Relaxed structures: Zn0.25Mg0.75S/ZnS0.625Se0.375 on Zn0.6875Cd0.3125S(110)

Each layer is strained to the substrate's lattice, and an alloy is one quasirandom cell.

Bulk Zn0.25Mg0.75S, strained in its (110) plane (12 Mg, 16 S and 4 Zn atoms), relaxed in r2SCAN+rVV10:
32
Lattice="7.8135 0 0 0 11.05 0 0 0 7.97" pbc="T T T"
Zn 0.007 0.023 1.032
Mg 3.892 0.044 1.024
Mg 0.014 5.514 1.031
Mg 3.888 5.522 1.028
S 5.907 9.73 0.988
S 1.952 4.075 1.06
S 5.857 4.102 1.062
S 1.899 9.678 1.062
S 7.812 1.42 2.929
S 3.909 1.466 2.99
Zn 1.945 2.744 2.982
Zn 5.869 2.758 2.98
S 0.055 6.951 2.984
S 3.859 6.969 2.979
Zn 1.947 8.321 2.983
Mg 5.875 8.334 2.965
S 1.946 4.054 4.928
S 5.867 4.082 4.921
Mg 0.016 5.516 4.941
Mg 3.889 5.518 4.943
S 1.952 9.627 4.927
Mg 0.011 0.034 4.951
Mg 3.896 0.031 4.952
S 5.862 9.678 4.972
S 0.009 1.303 7.035
S 3.907 1.362 6.97
Mg 1.941 2.751 6.996
Mg 5.881 2.76 6.992
S 7.811 6.848 6.973
S 3.905 6.876 6.976
Mg 1.933 8.3 6.989
Mg 5.877 8.307 6.975

Bulk ZnS0.625Se0.375, strained in its (110) plane (ZnS0.625Se0.375), relaxed in r2SCAN+rVV10:
{"group": "Pm", "cell": {"a": 7.814, "b": 7.688, "c": 11.05, "beta": 90.0}, "sites": [["S", "1a", 0.2466, 0, 0.3721], ["S", "1b", 0.2472, 0.5, 0.3727], ["S", "1b", 0.2476, 0.5, 0.8793], ["S", "1b", 0.7528, 0.5, 0.3726], ["S", "2c", 0.0026, 0.2528, 0.1293], ["S", "2c", 0.0032, 0.2526, 0.622], ["S", "2c", 0.4974, 0.2527, 0.1286], ["Se", "1a", 0.2476, 0, 0.8788], ["Se", "1a", 0.7523, 0, 0.8787], ["Se", "1a", 0.7528, 0, 0.3724], ["Se", "1b", 0.7522, 0.5, 0.8786], ["Se", "2c", 0.4972, 0.2525, 0.6229], ["Zn", "1a", 0.0001, 0, 0.0122], ["Zn", "1a", 0.0082, 0, 0.5022], ["Zn", "1a", 0.4912, 0, 0.4922], ["Zn", "1a", 0.4997, 0, 0.0091], ["Zn", "1b", 0.0003, 0.5, 0.4965], ["Zn", "1b", 0.008, 0.5, 0.0059], ["Zn", "1b", 0.492, 0.5, 0.003], ["Zn", "1b", 0.5, 0.5, 0.4867], ["Zn", "2c", 0.242, 0.2588, 0.7512], ["Zn", "2c", 0.2494, 0.2507, 0.2509], ["Zn", "2c", 0.7505, 0.2586, 0.2446], ["Zn", "2c", 0.7584, 0.2502, 0.744]]}

A superlattice of the two layers (24 Mg, 52 S, 12 Se and 40 Zn atoms), relaxed in r2SCAN:
128
Lattice="7.8135 0 0 0 11.05 0 0 0 31.3152" pbc="T T T"
Zn 0.009 0.034 1.02
Mg 3.893 0.028 0.973
S 1.938 4.025 1.035
Mg 0.015 5.495 0.997
S 5.92 9.724 0.989
S 5.876 4.05 1.077
Mg 3.892 5.433 1.124
S 1.89 9.678 1.078
S 7.812 1.385 2.948
S 3.909 1.423 2.971
Zn 1.943 2.71 2.969
Zn 5.871 2.721 2.993
S 0.05 6.913 2.968
S 3.856 6.939 3.02
Zn 1.939 8.294 2.984
Mg 5.873 8.301 2.958
S 1.947 4.028 4.913
S 5.864 4.05 4.928
Mg 0.011 5.481 4.929
S 1.951 9.597 4.927
Mg 3.897 11.043 4.937
Mg 3.893 5.481 4.964
S 5.859 9.639 4.965
Mg 0.007 11.036 4.95
S 0.007 1.271 7.017
S 3.901 1.316 6.962
Mg 1.943 2.712 6.968
Mg 5.872 2.711 6.979
S 3.904 6.846 6.981
S 7.812 6.818 6.963
Mg 1.937 8.27 6.978
Mg 5.872 8.272 6.966
S 5.905 9.687 8.946
S 1.954 4.043 9
S 5.86 4.066 9.006
Mg 0.013 5.483 8.996
Mg 3.894 5.484 8.989
S 1.899 9.644 9.012
Zn 0.004 11.032 8.978
Mg 3.894 11.049 8.99
S 7.81 1.373 10.876
Zn 1.944 2.702 10.914
Zn 5.869 2.716 10.916
S 3.857 6.941 10.925
Zn 1.943 8.295 10.932
Mg 5.874 8.297 10.924
S 3.91 1.415 10.963
S 0.052 6.914 10.956
S 5.866 4.046 12.845
S 1.949 4.017 12.85
Mg 0.018 5.467 12.908
Mg 3.889 5.461 12.855
S 1.955 9.59 12.882
S 5.859 9.637 12.927
Mg 0.012 11.039 12.898
Mg 3.895 11.046 12.949
S 0.015 1.329 14.933
Mg 5.863 2.737 14.909
Mg 1.951 2.76 14.934
S 3.891 6.778 14.9
Mg 5.859 8.192 14.877
Mg 1.955 8.252 14.928
S 3.894 1.33 14.985
S 0.016 6.786 14.962
Zn 3.907 5.449 16.826
Zn 3.846 0.044 16.943
Zn 0.062 0.074 16.903
S 1.941 4.171 16.925
S 5.874 4.166 16.885
Zn 0 5.505 16.926
S 1.942 9.73 16.889
Se 5.872 9.728 16.897
Zn 5.862 2.743 18.744
S 0.02 1.459 18.791
S 3.887 1.459 18.812
Zn 1.951 2.805 18.828
S 0.023 6.905 18.815
Se 3.889 6.913 18.767
Zn 1.892 8.325 18.754
Zn 5.927 8.257 18.823
Zn 0.003 0.159 20.743
Se 5.88 4.145 20.744
Zn 3.836 5.477 20.727
Se 1.94 9.738 20.748
Zn 3.905 0.139 20.751
S 1.927 4.142 20.758
Zn 0.063 5.575 20.754
Se 5.875 9.742 20.752
S 0.02 1.454 22.696
S 3.887 1.457 22.694
Zn 5.865 2.738 22.741
Zn 1.948 2.8 22.686
S 0.021 6.906 22.695
Se 3.888 6.91 22.687
Zn 1.893 8.327 22.746
Zn 5.923 8.262 22.684
Zn 0.063 0.096 24.609
Zn 3.841 0.077 24.596
S 1.931 4.15 24.605
S 5.884 4.147 24.606
Zn 3.907 5.409 24.603
Zn 0.002 5.513 24.594
S 1.938 9.745 24.607
Se 5.872 9.747 24.61
S 0.021 1.468 26.514
S 3.886 1.475 26.487
Zn 1.946 2.818 26.537
Zn 5.867 2.751 26.48
S 0.023 6.911 26.491
Se 3.888 6.906 26.521
Zn 1.896 8.326 26.469
Zn 5.922 8.258 26.535
Zn 3.907 0.146 28.409
Zn 0.063 5.608 28.438
Zn 0.002 0.165 28.456
S 1.924 4.162 28.475
Se 5.89 4.161 28.483
Zn 3.843 5.496 28.497
Se 1.941 9.752 28.457
Se 5.874 9.754 28.456
S 3.895 1.473 30.328
S 0.016 1.42 30.427
Zn 1.941 2.776 30.377
S 0.015 6.961 30.353
Se 3.899 6.973 30.433
Zn 5.935 8.334 30.429
Zn 5.876 2.728 30.467
Zn 1.885 8.36 30.467
